Relaxed structures: Y5NiPb3

In Y5NiPb3, one Ni atom in 4 was replaced by Co, Ag or Au. All runs used one cell of 36 atoms, in which the atoms and the lattice relaxed.

Y5NiPb3 (P63/mcm), relaxed in r2SCAN:
{"group": "P6_3/mcm", "cell": {"a": 9.13, "c": 6.72}, "sites": [["Ni", "2b", 0, 0, 0], ["Pb", "6g", 0, 0.3986, 0.75], ["Y", "4d", "1/3", "2/3", 0], ["Y", "6g", 0, 0.2391, 0.25]]}

Y5NiPb3 (P63/mcm), relaxed in PBEsol:
{"group": "P6_3/mcm", "cell": {"a": 9.063, "c": 6.588}, "sites": [["Ni", "2b", 0, 0, 0], ["Pb", "6g", 0, 0.3985, 0.75], ["Y", "4d", "1/3", "2/3", 0], ["Y", "6g", 0, 0.2401, 0.25]]}

Y5NiPb3 (P63/mcm), relaxed in r2SCAN+rVV10:
{"group": "P6_3/mcm", "cell": {"a": 9.097, "c": 6.673}, "sites": [["Ni", "2b", 0, 0, 0], ["Pb", "6g", 0, 0.3982, 0.75], ["Y", "4d", "1/3", "2/3", 0], ["Y", "6g", 0, 0.2398, 0.25]]}

Y5NiPb3 (P63/mcm), relaxed in HSE06:
{"group": "P6_3/mcm", "cell": {"a": 9.112, "c": 6.73}, "sites": [["Ni", "2b", 0, 0, 0], ["Pb", "6g", 0, 0.3981, 0.25], ["Y", "4d", "1/3", "2/3", 0], ["Y", "6g", 0, 0.2399, 0.75]]}

Co substituting for Ni in Y5NiPb3 (P63/mcm), 1 in 4, relaxed in r2SCAN:
{"group": "P-31m", "cell": {"a": 9.123, "c": 13.459}, "sites": [["Co", "1a", 0, 0, 0], ["Ni", "1b", 0, 0, 0.5], ["Ni", "2e", 0, 0, 0.2466], ["Pb", "6k", 0, 0.3994, 0.3755], ["Pb", "6k", 0, 0.4005, 0.874], ["Y", "2c", "1/3", "2/3", 0], ["Y", "2d", "1/3", "2/3", 0.5], ["Y", "4h", "1/3", "2/3", 0.2495], ["Y", "6k", 0, 0.2365, 0.1208], ["Y", "6k", 0, 0.2374, 0.6262]]}

Co substituting for Ni in Y5NiPb3 (P63/mcm), 1 in 4, relaxed in PBEsol:
{"group": "P-31m", "cell": {"a": 9.059, "c": 13.192}, "sites": [["Co", "1a", 0, 0, 0], ["Ni", "1b", 0, 0, 0.5], ["Ni", "2e", 0, 0, 0.2479], ["Pb", "6k", 0, 0.3992, 0.3753], ["Pb", "6k", 0, 0.4004, 0.8741], ["Y", "2c", "1/3", "2/3", 0], ["Y", "2d", "1/3", "2/3", 0.5], ["Y", "4h", "1/3", "2/3", 0.2496], ["Y", "6k", 0, 0.2372, 0.1213], ["Y", "6k", 0, 0.2388, 0.626]]}

Co substituting for Ni in Y5NiPb3 (P63/mcm), 1 in 4, relaxed in r2SCAN+rVV10:
{"group": "P-31m", "cell": {"a": 9.093, "c": 13.361}, "sites": [["Co", "1a", 0, 0, 0], ["Ni", "1b", 0, 0, 0.5], ["Ni", "2e", 0, 0, 0.247], ["Pb", "6k", 0, 0.3991, 0.3754], ["Pb", "6k", 0, 0.4001, 0.874], ["Y", "2c", "1/3", "2/3", 0], ["Y", "2d", "1/3", "2/3", 0.5], ["Y", "4h", "1/3", "2/3", 0.2495], ["Y", "6k", 0, 0.2372, 0.1211], ["Y", "6k", 0, 0.2382, 0.626]]}

Co substituting for Ni in Y5NiPb3 (P63/mcm), 1 in 4, relaxed in HSE06:
{"group": "P-31m", "cell": {"a": 9.106, "c": 13.485}, "sites": [["Co", "1a", 0, 0, 0], ["Ni", "1b", 0, 0, 0.5], ["Ni", "2e", 0, 0, 0.2451], ["Pb", "6k", 0, 0.3994, 0.3755], ["Pb", "6k", 0, 0.4008, 0.8737], ["Y", "2c", "1/3", "2/3", 0], ["Y", "2d", "1/3", "2/3", 0.5], ["Y", "4h", "1/3", "2/3", 0.2493], ["Y", "6k", 0, 0.2364, 0.1197], ["Y", "6k", 0, 0.2378, 0.6264]]}

Ag substituting for Ni in Y5NiPb3 (P63/mcm), 1 in 4, relaxed in r2SCAN:
{"group": "P-31m", "cell": {"a": 9.146, "c": 13.506}, "sites": [["Ag", "1a", 0, 0, 0], ["Ni", "1b", 0, 0, 0.5], ["Ni", "2e", 0, 0, 0.2463], ["Pb", "6k", 0, 0.3921, 0.8763], ["Pb", "6k", 0, 0.3991, 0.3749], ["Y", "2c", "1/3", "2/3", 0], ["Y", "2d", "1/3", "2/3", 0.5], ["Y", "4h", "1/3", "2/3", 0.2512], ["Y", "6k", 0, 0.2377, 0.6245], ["Y", "6k", 0, 0.252, 0.1357]]}

Ag substituting for Ni in Y5NiPb3 (P63/mcm), 1 in 4, relaxed in PBEsol:
{"group": "P-31m", "cell": {"a": 9.08, "c": 13.226}, "sites": [["Ag", "1a", 0, 0, 0], ["Ni", "1b", 0, 0, 0.5], ["Ni", "2e", 0, 0, 0.2429], ["Pb", "6k", 0, 0.3909, 0.8765], ["Pb", "6k", 0, 0.3992, 0.3753], ["Y", "2c", "1/3", "2/3", 0], ["Y", "2d", "1/3", "2/3", 0.5], ["Y", "4h", "1/3", "2/3", 0.251], ["Y", "6k", 0, 0.2381, 0.6253], ["Y", "6k", 0, 0.2547, 0.1344]]}

Ag substituting for Ni in Y5NiPb3 (P63/mcm), 1 in 4, relaxed in r2SCAN+rVV10:
{"group": "P-31m", "cell": {"a": 9.114, "c": 13.4}, "sites": [["Ag", "1a", 0, 0, 0], ["Ni", "1b", 0, 0, 0.5], ["Ni", "2e", 0, 0, 0.2448], ["Pb", "6k", 0, 0.3914, 0.8764], ["Pb", "6k", 0, 0.3988, 0.3749], ["Y", "2c", "1/3", "2/3", 0], ["Y", "2d", "1/3", "2/3", 0.5], ["Y", "4h", "1/3", "2/3", 0.2511], ["Y", "6k", 0, 0.2382, 0.6248], ["Y", "6k", 0, 0.2532, 0.135]]}

Ag substituting for Ni in Y5NiPb3 (P63/mcm), 1 in 4, relaxed in HSE06:
{"group": "P-31m", "cell": {"a": 9.135, "c": 13.505}, "sites": [["Ag", "1a", 0, 0, 0], ["Ni", "1b", 0, 0, 0.5], ["Ni", "2e", 0, 0, 0.2419], ["Pb", "6k", 0, 0.3906, 0.8761], ["Pb", "6k", 0, 0.399, 0.3749], ["Y", "2c", "1/3", "2/3", 0], ["Y", "2d", "1/3", "2/3", 0.5], ["Y", "4h", "1/3", "2/3", 0.2508], ["Y", "6k", 0, 0.2376, 0.6251], ["Y", "6k", 0, 0.2547, 0.135]]}

Au substituting for Ni in Y5NiPb3 (P63/mcm), 1 in 4, relaxed in r2SCAN:
{"group": "P-31m", "cell": {"a": 9.145, "c": 13.513}, "sites": [["Au", "1a", 0, 0, 0], ["Ni", "1b", 0, 0, 0.5], ["Ni", "2e", 0, 0, 0.252], ["Pb", "6k", 0, 0.3951, 0.8755], ["Pb", "6k", 0, 0.3986, 0.3751], ["Y", "2c", "1/3", "2/3", 0], ["Y", "2d", "1/3", "2/3", 0.5], ["Y", "4h", "1/3", "2/3", 0.2512], ["Y", "6k", 0, 0.2392, 0.6235], ["Y", "6k", 0, 0.2482, 0.1352]]}

Au substituting for Ni in Y5NiPb3 (P63/mcm), 1 in 4, relaxed in PBEsol:
{"group": "P-31m", "cell": {"a": 9.082, "c": 13.229}, "sites": [["Au", "1a", 0, 0, 0], ["Ni", "1b", 0, 0, 0.5], ["Ni", "2e", 0, 0, 0.2482], ["Pb", "6k", 0, 0.3939, 0.8756], ["Pb", "6k", 0, 0.3987, 0.3753], ["Y", "2c", "1/3", "2/3", 0], ["Y", "2d", "1/3", "2/3", 0.5], ["Y", "4h", "1/3", "2/3", 0.2509], ["Y", "6k", 0, 0.2395, 0.6243], ["Y", "6k", 0, 0.2509, 0.1339]]}

Au substituting for Ni in Y5NiPb3 (P63/mcm), 1 in 4, relaxed in r2SCAN+rVV10:
{"group": "P-31m", "cell": {"a": 9.115, "c": 13.403}, "sites": [["Au", "1a", 0, 0, 0], ["Ni", "1b", 0, 0, 0.5], ["Ni", "2e", 0, 0, 0.2507], ["Pb", "6k", 0, 0.3943, 0.8756], ["Pb", "6k", 0, 0.3982, 0.3752], ["Y", "2c", "1/3", "2/3", 0], ["Y", "2d", "1/3", "2/3", 0.5], ["Y", "4h", "1/3", "2/3", 0.2511], ["Y", "6k", 0, 0.2398, 0.6238], ["Y", "6k", 0, 0.2495, 0.1345]]}

Au substituting for Ni in Y5NiPb3 (P63/mcm), 1 in 4, relaxed in HSE06:
{"group": "P-31m", "cell": {"a": 9.134, "c": 13.506}, "sites": [["Au", "1a", 0, 0, 0], ["Ni", "1b", 0, 0, 0.5], ["Ni", "2e", 0, 0, 0.2483], ["Pb", "6k", 0, 0.3934, 0.8754], ["Pb", "6k", 0, 0.3982, 0.3751], ["Y", "2c", "1/3", "2/3", 0], ["Y", "2d", "1/3", "2/3", 0.5], ["Y", "4h", "1/3", "2/3", 0.2509], ["Y", "6k", 0, 0.2394, 0.6241], ["Y", "6k", 0, 0.2508, 0.1344]]}
